Relaxed crystal structures

RaCu(AsO4)F (P212121), relaxed in r2SCAN+U:
{"group": "P2_12_12_1", "cell": {"a": 5.037, "b": 9.268, "c": 9.889}, "sites": [["Ra", "4a", 0.015, 0.2348, 0.3105], ["Cu", "4a", 0.0134, 0.452, 0.8999], ["As", "4a", 0.0496, 0.0814, 0.9157], ["O", "4a", 0.0424, 0.7476, 0.6351], ["O", "4a", 0.0511, 0.5376, 0.4273], ["O", "4a", 0.0697, 0.464, 0.7005], ["O", "4a", 0.1122, 0.9336, 0.4106], ["F", "4a", 0.0197, 0.16, 0.5803]]}

BaCu(AsO4)F (P212121), relaxed in r2SCAN+U:
{"group": "P2_12_12_1", "cell": {"a": 4.975, "b": 9.154, "c": 9.731}, "sites": [["Ba", "4a", 0.015, 0.2342, 0.3115], ["Cu", "4a", 0.0126, 0.4517, 0.9008], ["As", "4a", 0.0464, 0.0795, 0.9159], ["O", "4a", 0.0578, 0.7463, 0.6338], ["O", "4a", 0.0458, 0.5347, 0.4231], ["O", "4a", 0.0766, 0.4593, 0.6999], ["O", "4a", 0.1114, 0.9333, 0.4057], ["F", "4a", 0.0193, 0.1633, 0.5781]]}

SrCu(PO4)F (P212121), relaxed in r2SCAN+U:
{"group": "P2_12_12_1", "cell": {"a": 4.834, "b": 8.646, "c": 9.202}, "sites": [["Sr", "4a", 0.0148, 0.2399, 0.3117], ["Cu", "4a", 0.0053, 0.4477, 0.9084], ["P", "4a", 0.0295, 0.0725, 0.9093], ["O", "4a", 0.0813, 0.7342, 0.6281], ["O", "4a", 0.0399, 0.5277, 0.4336], ["O", "4a", 0.1011, 0.459, 0.6996], ["O", "4a", 0.1505, 0.9344, 0.3899], ["F", "4a", 0.017, 0.1713, 0.5719]]}

RaCu(PO4)F (P212121), relaxed in r2SCAN+U:
{"group": "P2_12_12_1", "cell": {"a": 5.005, "b": 9.007, "c": 9.653}, "sites": [["Ra", "4a", 0.0163, 0.2383, 0.3063], ["Cu", "4a", 0.011, 0.4513, 0.9038], ["P", "4a", 0.0437, 0.08, 0.9116], ["O", "4a", 0.029, 0.7401, 0.6297], ["O", "4a", 0.0559, 0.5393, 0.443], ["O", "4a", 0.0765, 0.4752, 0.6991], ["O", "4a", 0.1467, 0.9386, 0.4081], ["F", "4a", 0.0189, 0.164, 0.5791]]}

SrCu(AsO4)F (P212121), relaxed in r2SCAN+U:
{"group": "P2_12_12_1", "cell": {"a": 4.953, "b": 8.805, "c": 9.43}, "sites": [["Sr", "4a", 0.0147, 0.2372, 0.3144], ["Cu", "4a", 0.0052, 0.4482, 0.9074], ["As", "4a", 0.0278, 0.0722, 0.9125], ["O", "4a", 0.1077, 0.7424, 0.6276], ["O", "4a", 0.045, 0.5214, 0.4202], ["O", "4a", 0.102, 0.4486, 0.7052], ["O", "4a", 0.1297, 0.9326, 0.3916], ["F", "4a", 0.0212, 0.1694, 0.5717]]}
